Relaxed point defects in LaBiO3 (R3c)

Each is one defect in a periodic cell, named by the atoms that it adds and removes. Nearby atoms may have rearranged, and its site needn't be the most stable one. Unless it was free, the lattice is the bulk crystal's, which may come from another functional.

One Bi vacancy (Bi11La12O36, charge +1), loosely relaxed in r2SCAN:
59
Lattice="-3.1715 1.8311 -9.8322 -6.343 -7.3243 -4.9161 -9.5145 5.4932 0" pbc="T T T"
La -9.476 -5.476 -14.372
O -10.908 -3.748 -13.06
O -13.549 -1.907 -13.062
O -16.864 0.381 -13.022
La -9.487 -1.935 -12.26
La -15.873 -1.724 -12.207
Bi -12.549 -0.083 -11.421
Bi -6.188 0.141 -11.313
O -11.771 1.92 -10.726
O -8.671 -0.275 -10.466
O -14.334 3.543 -10.505
O -11.929 5.21 -10.465
O -8.736 -3.146 -10.394
O -11.248 -1.62 -10.414
O -14.989 -0.378 -10.368
La -15.949 1.796 -10.038
La -12.574 -3.687 -9.95
La -9.563 1.872 -9.922
Bi -6.407 3.699 -9.151
Bi -12.806 3.74 -9.001
Bi -15.784 -1.843 -8.916
Bi -9.395 -1.699 -8.932
O -4.105 0.107 -8.189
O -7.293 -4.984 -8.123
O -13.385 -2.104 -8.057
O -11.018 -3.692 -8.044
O -7.144 -2.035 -8.021
O -10.28 0.573 -8.032
O -14.216 1.811 -8.049
O -7.464 2.172 -7.975
O -10.197 3.425 -8.028
La -12.638 0.079 -7.52
La -6.22 0.122 -7.251
Bi -12.731 -3.593 -6.608
Bi -6.363 -3.622 -6.644
Bi -9.486 2.024 -6.527
O -8.839 -4.06 -5.707
O -11.734 -1.295 -5.666
O -14.311 -0.002 -5.56
O -11.777 1.581 -5.574
O -8.564 4.055 -5.451
O -11.092 5.382 -5.462
O -5.479 -1.442 -5.446
O -8.073 -0.017 -5.445
O -5.533 1.417 -5.33
La -9.494 -1.842 -5.032
La -3.141 -1.715 -4.928
Bi -12.62 0.055 -4.211
Bi -6.397 -0.026 -3.98
O -7.92 -2.021 -3.194
O -10.733 -0.303 -3.224
O -3.912 -3.795 -3.108
O -7.28 2.288 -3.063
O -3.971 -0.468 -3.023
O -11.024 3.589 -3.046
La -3.207 1.851 -2.747
La -9.563 1.805 -2.52
O -4.799 1.676 -0.753
O -2.234 0.322 -0.644

One Bi vacancy (Bi11La12O36, charge +3), loosely relaxed in r2SCAN:
59
Lattice="-3.1715 1.8311 -9.8322 -6.343 -7.3243 -4.9161 -9.5145 5.4932 0" pbc="T T T"
Bi -12.551 -3.663 -14.135
La -9.311 -5.448 -14.048
O -10.603 -3.741 -13.12
O -13.562 -1.462 -12.941
O -16.738 0.532 -12.756
La -15.857 -1.733 -12.36
La -9.448 -1.852 -12.34
Bi -12.609 -0.198 -11.388
O -11.325 -1.791 -10.564
O -15.202 -0.431 -10.466
O -8.771 -0.292 -10.496
O -11.726 2.227 -10.535
O -8.721 -3.143 -10.445
O -14.28 3.712 -10.415
La -16.012 1.818 -10.195
O -11.794 5.193 -10.085
La -9.43 1.833 -9.87
Bi -12.591 3.503 -9.067
Bi -9.514 -1.759 -9.012
Bi -15.566 -1.849 -8.86
O -7.235 -4.964 -8.252
O -13.504 -2.066 -8.252
O -11.082 -3.698 -8.212
O -13.813 2.069 -8.066
O -7.246 -2.069 -7.971
O -10.422 0.473 -8
O -10.668 3.372 -7.964
O -7.862 1.905 -7.927
La -9.567 -5.433 -7.755
O -3.776 -0.476 -7.516
La -12.663 0.031 -7.429
La -6.423 0.036 -7.237
O -12.164 5.759 -6.969
Bi -6.573 -3.664 -6.648
Bi -9.597 1.86 -6.503
O -8.704 -3.963 -5.826
O -11.749 -1.305 -5.589
O -11.966 1.593 -5.594
O -8.782 4.127 -5.618
O -8.131 0.041 -5.454
O -5.612 1.356 -5.455
O -14.366 -0.146 -5.436
O -5.701 -1.573 -5.332
La -3.352 -1.727 -5.19
La -6.324 3.57 -5.148
La -9.548 -1.803 -4.948
Bi -12.628 0.116 -4.171
Bi -6.43 0.004 -3.955
O -3.864 -0.376 -3.281
O -10.72 -0.113 -3.224
O -7.367 2.35 -3.182
O -10.968 3.631 -3.238
O -3.884 -3.691 -3.103
O -7.943 -1.834 -3.095
La -9.599 1.838 -2.551
Bi -2.942 -1.63 -1.688
Bi -6.282 3.545 -1.747
O -4.965 1.763 -1.051
O -2.116 0.241 -0.694

One Bi vacancy (Bi11La12O36, charge +2, atomic moments summing to 0.9 μB), loosely relaxed in r2SCAN:
59
Lattice="-3.1715 1.8311 -9.8322 -6.343 -7.3243 -4.9161 -9.5145 5.4932 0" pbc="T T T"
La -9.472 -5.469 -14.357
Bi -12.728 -3.619 -14.088
O -10.87 -3.734 -13.081
O -13.569 -1.921 -13.098
O -16.852 0.363 -13.014
La -9.47 -1.92 -12.283
La -15.875 -1.776 -12.227
Bi -12.538 -0.054 -11.442
Bi -6.144 0.186 -11.307
O -11.723 1.9 -10.734
O -8.673 -0.285 -10.468
O -14.322 3.524 -10.53
O -8.753 -3.147 -10.379
O -11.253 -1.595 -10.386
O -15.001 -0.42 -10.405
O -11.881 5.208 -10.442
La -15.948 1.748 -10.083
La -12.595 -3.681 -9.925
La -9.508 1.877 -9.906
Bi -9.442 -1.693 -8.956
Bi -12.839 3.742 -8.992
O -4.182 0.106 -8.236
O -7.3 -4.997 -8.148
O -14.289 1.847 -8.087
O -10.918 -3.484 -8.02
O -13.426 -2.095 -8.04
O -10.198 0.36 -8.005
O -7.408 2.172 -8.012
O -10.221 3.31 -8.024
O -7.377 -1.993 -7.905
La -9.561 -5.437 -7.691
La -12.689 0.069 -7.519
La -6.252 0.149 -7.191
Bi -6.413 -3.66 -6.634
Bi -12.734 -3.542 -6.565
Bi -9.53 1.982 -6.459
O -8.808 -4.054 -5.723
O -11.746 -1.288 -5.671
O -14.318 0.015 -5.575
O -11.757 1.588 -5.614
O -11.099 5.345 -5.494
O -5.511 -1.445 -5.425
O -8.08 0.06 -5.362
O -8.612 3.97 -5.436
O -5.503 1.438 -5.277
La -9.472 -1.824 -5.074
La -3.167 -1.722 -4.92
Bi -12.611 0.045 -4.212
Bi -9.482 5.467 -4.006
Bi -6.378 -0.019 -3.941
O -7.913 -2.035 -3.212
O -10.71 -0.281 -3.234
O -3.903 -3.811 -3.124
O -3.946 -0.457 -3.027
O -7.192 2.323 -3.049
O -10.997 3.584 -3.047
La -9.513 1.816 -2.513
O -4.784 1.69 -0.791
O -2.181 0.355 -0.695

One interstitial La atom (Bi12La13O36, charge +3), loosely relaxed in r2SCAN:
61
Lattice="-3.1715 1.8311 -9.8322 -6.343 -7.3243 -4.9161 -9.5145 5.4932 0" pbc="T T T"
Bi -12.637 -3.668 -13.904
O -17.374 -0.109 -13.097
O -10.271 -4.012 -13.02
O -13.449 -1.475 -12.922
La -15.796 -1.843 -12.482
La -9.501 -1.851 -12.35
Bi -9.465 -5.483 -11.573
Bi -12.706 -0.063 -11.354
O -8.564 -3.235 -10.559
O -12.138 5.162 -10.631
O -15.128 -0.509 -10.522
O -8.493 -0.329 -10.478
O -11.863 2.198 -10.508
O -14.55 3.647 -10.46
O -11.171 -1.909 -10.403
La -15.853 1.663 -9.996
La -9.532 1.83 -9.891
La -12.654 -3.639 -9.676
La -6.34 -0.044 -9.436
Bi -12.763 3.648 -9.183
Bi -9.504 -1.804 -8.99
O -10.456 0.35 -8.163
O -7.384 -4.88 -8.077
O -7.775 1.54 -8.149
O -14.227 1.803 -8.132
O -10.326 3.276 -8.065
O -13.618 -2.299 -7.926
O -7.054 -1.802 -7.898
O -10.976 -3.512 -7.81
O -4.414 0.349 -7.825
La -12.783 -0.07 -7.639
La -9.575 -5.422 -7.425
Bi -6.411 -3.583 -6.648
Bi -9.835 1.838 -6.58
La -6.609 0.303 -6.506
Bi -12.643 -3.584 -6.384
O -12.004 1.551 -5.954
O -11.198 5.304 -5.898
O -11.656 -1.313 -5.651
O -14.358 -0.054 -5.735
La -12.931 3.742 -5.654
O -8.588 3.939 -5.61
O -8.626 -4.031 -5.487
O -5.764 -1.413 -5.181
La -15.806 -1.758 -5.103
O -5.351 1.516 -4.986
La -9.456 -1.817 -4.792
O -8.064 0.312 -4.667
Bi -12.694 0.082 -4.316
Bi -9.67 5.244 -4.295
O -10.844 3.133 -3.864
O -4.175 -3.219 -3.635
O -3.526 -0.283 -3.626
Bi -6.16 -0.037 -3.517
O -10.425 -0.475 -2.965
O -7.784 -1.832 -2.846
O -6.992 2.148 -2.78
La -9.273 1.607 -2.712
Bi -2.899 -1.973 -2.542
O -2.345 0.235 -0.617
O -4.828 1.795 -0.602

One interstitial La atom (Bi12La13O36, charge +1), loosely relaxed in r2SCAN:
61
Lattice="-3.1715 1.8311 -9.8322 -6.343 -7.3243 -4.9161 -9.5145 5.4932 0" pbc="T T T"
O -17.504 -0.14 -12.858
O -10.619 -4.018 -12.769
O -13.673 -1.516 -12.584
La -9.527 -1.886 -12.503
Bi -6.308 -0.316 -11.449
Bi -12.641 -0.101 -11.392
O -8.574 -3.443 -10.721
O -11.221 -1.974 -10.687
O -11.216 2.938 -10.557
O -14.418 3.252 -10.643
O -8.646 -0.671 -10.5
O -14.975 -0.434 -10.125
La -9.401 1.478 -10.095
Bi -10.242 4.839 -10.027
La -15.892 1.668 -9.797
La -3.373 1.928 -9.684
Bi -9.595 -2.256 -9.202
O -10.499 -4.432 -9.131
Bi -6.586 3.647 -9.141
La -12.973 3.705 -8.805
O -13.252 -2.016 -8.427
O -4.364 0.211 -8.169
O -10.853 0.823 -8.232
O -8.113 1.87 -8.157
O -7.298 -2.319 -8.052
O -14.246 1.942 -7.829
O -7.062 -5.235 -7.725
La -6.632 0.003 -7.584
Bi -12.046 -3.445 -7.359
La -12.883 0.041 -7.29
O -11.221 3.616 -7.069
La -9.793 5.626 -6.895
Bi -9.937 1.894 -6.565
Bi -6.482 -3.574 -6.433
Bi -3.496 1.94 -6.305
O -5.838 1.456 -5.912
O -8.954 -4.01 -5.65
O -11.903 -1.499 -5.554
O -5.452 -1.37 -5.619
O -8.154 -0.154 -5.602
La -6.603 3.654 -5.526
O -11.865 1.357 -5.4
O -14.473 0.055 -5.326
O -8.931 3.977 -5.342
La -9.621 -1.822 -4.881
La -12.662 3.677 -4.922
O -11.312 5.816 -4.873
Bi -6.42 0.061 -4.263
Bi -12.752 -0.086 -3.951
Bi -9.423 5.403 -3.715
O -7.109 2.468 -3.48
O -4.021 -3.424 -3.142
O -7.821 -1.901 -3.063
O -11.027 3.499 -3.096
O -10.224 -0.401 -3.037
O -4.117 -0.599 -2.947
La -3.019 1.444 -2.644
La -9.444 1.827 -2.605
O -5.035 1.696 -0.8
O -9.096 3.56 -0.813
O -2.468 0.32 -0.557

One interstitial La atom (Bi12La13O36, charge -1), loosely relaxed in r2SCAN:
61
Lattice="-3.1715 1.8311 -9.8322 -6.343 -7.3243 -4.9161 -9.5145 5.4932 0" pbc="T T T"
La -9.539 -5.439 -14.671
Bi -12.888 -3.522 -14.113
O -13.773 -1.712 -13.025
O -10.428 -3.883 -12.789
O -17.441 0.176 -12.453
La -9.387 -1.834 -12.331
La -15.993 -1.645 -11.857
Bi -12.537 -0.061 -11.558
Bi -6.207 -0.107 -11.333
O -11.422 1.723 -11.122
O -11.1 -1.826 -10.564
O -8.705 -3.374 -10.39
O -14.34 3.46 -10.368
O -8.564 -0.506 -10.302
O -14.951 -0.39 -10.182
La -9.418 1.669 -10.099
La -15.911 1.7 -9.901
Bi -10.996 4.608 -9.534
Bi -9.656 -2.069 -8.991
O -10.872 -4.023 -8.61
O -13.155 -2.156 -8.418
O -6.963 -2.118 -8.069
O -4.448 0.605 -8.093
O -10.646 0.721 -8.138
La -13.564 3.792 -8.137
O -8.154 2.179 -8.038
O -7.221 -5.005 -7.934
O -14.296 1.661 -7.888
La -6.795 0.247 -7.593
La -12.781 -0.063 -7.437
O -11.173 3.618 -7.117
Bi -12.502 -3.735 -6.953
Bi -6.523 -3.605 -6.488
Bi -9.904 1.943 -6.503
Bi -3.438 1.984 -6.42
O -8.937 -3.959 -5.845
O -5.163 -1.291 -5.847
O -5.924 1.518 -5.812
O -11.848 -1.422 -5.732
O -8.11 -0.231 -5.696
O -11.955 1.437 -5.498
O -14.468 0.018 -5.427
La -6.491 3.731 -5.313
O -8.868 4.045 -5.305
La -9.675 -1.871 -5.004
O -11.313 5.759 -4.882
La -12.561 3.693 -4.783
Bi -6.436 0.03 -4.296
Bi -12.689 -0.02 -4.064
Bi -9.432 5.385 -3.685
O -7.205 2.118 -3.372
O -7.864 -2.185 -3.325
O -10.351 -0.424 -3.17
O -3.875 -3.487 -2.963
O -10.938 3.522 -3.011
O -4.143 -0.641 -2.95
La -3.081 1.541 -2.725
La -9.425 1.73 -2.282
O -8.477 3.992 -1.539
O -4.777 1.594 -0.959
O -2.125 0.301 -0.877

One interstitial La atom (Bi12La13O36, charge -3), loosely relaxed in r2SCAN:
61
Lattice="-3.1715 1.8311 -9.8322 -6.343 -7.3243 -4.9161 -9.5145 5.4932 0" pbc="T T T"
La -9.713 -5.171 -14.368
Bi -13.036 -3.423 -13.956
O -14.001 -1.451 -13.157
O -10.6 -3.881 -12.402
O -17.434 0.338 -12.384
La -9.398 -1.787 -12.123
La -16.05 -1.567 -11.998
Bi -12.522 -0.012 -11.674
O -11.107 1.659 -11.556
Bi -5.711 -0.169 -10.745
O -14.181 3.156 -10.46
O -8.579 -3.265 -10.356
La -12.645 -3.613 -10.299
O -11.094 -1.64 -10.338
O -15.035 -0.494 -10.172
O -8.455 -0.492 -10.141
Bi -11.043 4.98 -9.979
La -9.408 1.644 -9.942
La -15.893 1.604 -9.809
Bi -9.476 -2.088 -8.857
O -10.622 -4.141 -8.826
O -13.231 -2.304 -8.395
O -10.959 1.232 -8.289
O -7.923 2.101 -8.053
La -13.24 3.708 -8.089
O -7.152 -2.247 -7.976
O -14.311 1.667 -7.942
O -7.141 -5.136 -7.809
O -4.076 0.565 -7.835
La -12.774 -0.079 -7.652
La -6.649 0.187 -7.488
Bi -12.15 -3.593 -6.96
O -11.212 3.86 -6.89
Bi -6.396 -3.608 -6.445
Bi -10.054 2.16 -6.272
O -4.997 -1.619 -6.102
Bi -3.397 1.915 -6.129
O -11.67 -1.364 -6.045
O -9.034 -4.015 -5.873
O -8.18 -0.149 -5.806
O -5.744 1.425 -5.698
O -12.133 1.453 -5.707
O -8.613 4.13 -5.685
O -14.428 -0.244 -5.631
La -9.569 -1.839 -5.155
O -1.889 0.23 -4.615
La -3.227 -1.836 -4.485
Bi -12.773 -0.034 -4.238
O -10.424 2.98 -4.067
Bi -6.542 0.201 -4.027
Bi -9.404 5.13 -3.856
O -4.213 -3.732 -3.377
O -8.01 -2.497 -3.371
O -7.113 2.228 -3.416
O -10.262 -0.42 -3.292
O -4.562 -0.263 -3.122
La -3.007 1.491 -2.594
La -9.465 1.628 -2.442
O -9.741 3.9 -1.144
O -5.065 1.803 -0.661
O -2.409 0.382 -0.521

One interstitial La atom (Bi12La13O36, charge -2, atomic moments summing to 0.7 μB), loosely relaxed in r2SCAN:
61
Lattice="-3.1715 1.8311 -9.8322 -6.343 -7.3243 -4.9161 -9.5145 5.4932 0" pbc="T T T"
O -13.617 -1.423 -13.149
O -10.413 -4.267 -12.825
La -9.605 -2.064 -12.703
O -17.293 0.059 -12.747
Bi -12.661 -0.159 -11.616
Bi -9.398 -5.549 -11.245
O -8.114 -2.898 -10.972
O -14.868 -0.406 -10.905
O -11.156 -2.355 -10.842
La -6.99 -0.831 -10.752
O -9.227 -0.165 -10.628
O -14.426 3.359 -10.484
O -11.936 2.055 -10.226
O -8.153 3.772 -10.246
La -15.827 1.481 -10.01
O -5.836 1.832 -10.045
O -11.679 4.934 -10.01
La -9.652 1.962 -9.736
La -12.609 7.236 -9.571
Bi -10.035 -1.595 -9.065
Bi -12.775 3.481 -8.786
Bi -6.442 3.612 -8.8
O -6.793 -1.935 -8.282
O -7.59 -4.751 -8.194
O -14.307 1.442 -8.06
O -13.529 -2.253 -8.008
O -7.984 1.822 -7.967
O -10.551 3.258 -7.856
O -10.987 -3.653 -7.849
O -10.428 0.422 -7.835
O -3.874 0.299 -7.659
La -9.559 5.464 -7.706
La -6.322 0.163 -7.354
La -12.716 -0.059 -7.306
Bi -6.449 -3.494 -6.749
Bi -9.557 1.861 -6.352
O -8.362 4.077 -5.973
O -8.134 -0.122 -5.726
O -11.125 5.498 -5.739
O -5.521 -1.45 -5.59
O -12.075 1.539 -5.594
O -5.7 1.467 -5.511
O -8.626 -4.235 -5.406
O -11.918 -1.378 -5.433
O -14.531 0.044 -5.236
La -9.53 -1.899 -5.087
La -6.329 3.552 -4.886
La -3.216 -1.692 -4.837
Bi -9.308 5.329 -4.39
Bi -6.394 -0.107 -4.041
Bi -12.747 0.192 -4.001
O -10.217 3.295 -3.988
O -4.292 0.074 -3.476
O -7.862 -2.121 -3.365
O -4.166 -3.119 -3.214
O -10.092 -0.376 -3.144
O -7.166 2.132 -2.859
La -9.466 1.716 -2.29
La -3.266 1.81 -2.347
Bi -1.587 -0.975 -2.162
Bi -6.368 3.674 -1.533

One interstitial La atom (Bi12La13O36, atomic moments summing to 0.7 μB), relaxed in r2SCAN:
61
Lattice="-3.1715 1.8311 -9.8322 -6.343 -7.3243 -4.9161 -9.5145 5.4932 0" pbc="T T T"
Bi -12.66 -3.521 -14.042
O -13.561 -1.52 -13.157
O -10.131 -4.108 -13.107
O -17.187 -0.166 -13.014
La -9.49 -1.916 -12.857
Bi -12.476 -0.394 -11.578
Bi -9.264 -5.414 -11.535
O -7.939 -3.418 -11.152
O -11.402 -2.442 -11.201
O -9.359 -0.248 -10.73
O -14.666 -0.761 -10.542
O -14.471 3.531 -10.479
O -11.978 5.039 -10.435
O -11.895 2.159 -10.297
La -7.479 -1.489 -10.175
La -15.352 1.294 -10.105
La -9.594 1.887 -9.739
Bi -10.485 -1.604 -9.132
Bi -12.815 3.664 -8.95
O -7.332 -4.757 -8.328
O -14.168 1.669 -8.055
O -6.896 -1.807 -7.967
O -4.028 0.465 -7.977
O -11.254 -3.544 -7.885
O -7.85 1.849 -7.887
O -10.441 3.239 -7.909
O -13.863 -2.292 -7.682
O -10.301 0.255 -7.719
La -9.562 -5.172 -7.599
La -9.461 5.358 -7.482
La -12.747 -0.063 -7.275
La -6.224 0.28 -7.101
Bi -6.436 -3.524 -6.74
Bi -9.577 1.843 -6.376
O -8.804 -3.814 -5.703
O -11.125 5.441 -5.732
O -11.911 1.446 -5.555
O -8.653 3.918 -5.507
O -11.982 -1.431 -5.445
O -5.513 -1.447 -5.404
O -14.448 0.2 -5.366
O -7.99 0.202 -5.213
O -5.404 1.477 -5.206
La -9.622 -1.666 -5.055
La -15.683 -1.788 -5.017
La -12.71 3.64 -5.037
La -6.468 3.509 -4.836
Bi -9.611 5.246 -4.082
Bi -12.724 0.104 -3.953
Bi -6.323 -0.098 -3.85
O -10.732 3.344 -3.556
O -7.831 -1.983 -3.412
O -3.457 -0.112 -3.32
O -4.058 -3.039 -3.077
O -10.403 -0.49 -3.012
O -7.215 2.073 -2.871
La -9.494 1.593 -2.446
Bi -2.503 -1.206 -1.776
Bi -6.516 3.61 -1.444
O -2.028 0.796 -0.884
O -4.832 1.71 -0.657

One interstitial La atom (Bi12La13O36, charge +2, atomic moments summing to 0.8 μB), loosely relaxed in r2SCAN:
61
Lattice="-3.1715 1.8311 -9.8322 -6.343 -7.3243 -4.9161 -9.5145 5.4932 0" pbc="T T T"
O -10.125 -4.054 -13.095
O -17.014 0.051 -13.107
O -13.377 -1.592 -12.796
O -13.828 1.205 -12.631
La -15.682 -1.821 -12.35
La -9.489 -1.907 -12.264
Bi -12.607 -0.089 -11.33
O -14.624 3.591 -10.801
O -11.561 2.077 -10.675
O -8.603 -3.427 -10.476
O -11.088 -1.807 -10.401
O -14.887 -0.61 -10.259
O -8.303 -0.638 -10.318
La -15.793 1.522 -10.119
La -12.643 -3.497 -9.763
La -9.187 1.556 -9.765
Bi -12.234 3.496 -9.188
Bi -6.141 3.385 -9.094
Bi -9.425 -1.939 -8.896
La -5.897 -0.694 -8.924
O -7.273 1.337 -8.356
O -10.186 3.44 -8.373
O -14.585 2.472 -8.192
O -7.24 -4.798 -8.09
O -3.929 0.23 -8.077
O -10.42 0.303 -8.021
O -11.006 -3.671 -7.922
O -13.617 -2.35 -7.791
La -9.424 -5.409 -7.477
La -12.811 -0.186 -7.522
O -7.492 -1.664 -7.365
Bi -3.283 1.849 -6.616
Bi -6.487 -3.499 -6.527
Bi -10.097 1.889 -6.466
La -7.093 0.501 -6.186
O -12.157 1.681 -6.086
O -5.337 1.992 -5.861
O -11.089 5.269 -5.788
O -14.354 -0.048 -5.745
O -8.678 -4.04 -5.566
O -11.793 -1.316 -5.607
La -3.459 -1.648 -5.473
O -8.615 3.855 -5.485
O -5.737 -1.196 -5.279
La -15.638 -1.903 -5.096
O -9.1 0.463 -4.984
La -9.632 -1.95 -4.826
Bi -12.773 -0.041 -4.161
Bi -9.659 5.152 -4.143
O -10.998 3.186 -3.686
O -3.679 -0.185 -3.551
O -4.299 -3.067 -3.486
Bi -6.049 -0.275 -3.27
O -7.806 -1.835 -3.068
O -7.063 2.057 -3.078
La -9.477 1.497 -2.74
Bi -3.024 -1.924 -2.218
Bi -6.341 3.411 -1.569
O -2.011 0.305 -0.779
O -4.697 1.505 -0.771
O -8.728 3.161 -0.85

One interstitial La atom (Bi12La13O36, charge +4, atomic moments summing to 0.9 μB), loosely relaxed in r2SCAN:
61
Lattice="-3.1715 1.8311 -9.8322 -6.343 -7.3243 -4.9161 -9.5145 5.4932 0" pbc="T T T"
Bi -12.722 -3.566 -13.936
O -13.558 -1.303 -12.982
O -17.439 -0.02 -12.905
O -10.415 -4.011 -12.8
La -15.836 -1.692 -12.356
La -9.448 -1.877 -12.197
Bi -12.626 0.163 -11.608
O -11.266 2.283 -11.165
Bi -6.184 -0.271 -11.016
O -14.159 3.371 -10.798
O -15.119 -0.346 -10.505
O -11.155 -1.77 -10.367
O -8.784 -3.507 -10.313
O -8.478 -0.64 -10.259
La -12.732 -3.626 -10.078
La -9.144 1.641 -10.126
La -15.835 1.814 -9.93
La -3.276 1.693 -9.829
Bi -12.191 3.432 -9.682
Bi -15.802 -1.734 -8.973
Bi -9.611 -2.023 -8.897
O -14.012 1.558 -8.368
O -10.442 0.586 -8.271
O -11.027 -3.78 -8.187
O -13.548 -2.197 -8.235
O -10.341 3.519 -8.177
O -7.334 -5.099 -8.018
O -7.882 1.999 -7.999
O -6.586 -2.153 -7.904
O -4.123 0.22 -7.923
La -12.628 -0.125 -7.694
La -6.561 0.221 -7.308
La -13.753 3.395 -7.151
Bi -9.742 2.037 -6.764
Bi -3.264 1.797 -6.477
Bi -6.676 -3.963 -6.402
O -8.756 -3.955 -5.721
O -11.803 -1.269 -5.744
O -14.584 -0.189 -5.679
O -12.36 1.818 -5.727
O -5.414 1.513 -5.582
O -8.875 4.074 -5.577
O -8.057 0.06 -5.487
O -5.422 -1.386 -5.289
O -11.57 5.704 -5.289
La -9.597 -1.744 -5.058
La -3.199 -1.671 -4.288
Bi -12.863 0.052 -4.332
Bi -6.513 -0.019 -3.934
O -7.247 2.341 -3.375
O -10.271 -0.294 -3.286
O -7.739 -1.915 -3.151
La -9.544 1.928 -3.007
O -10.992 3.829 -2.777
O -3.872 -3.443 -2.704
La -3.304 1.684 -2.554
O -4.267 -0.561 -2.451
Bi -6.394 3.631 -1.815
O -8.641 3.336 -0.976
O -4.844 1.881 -0.696
O -2.3 0.48 -0.537
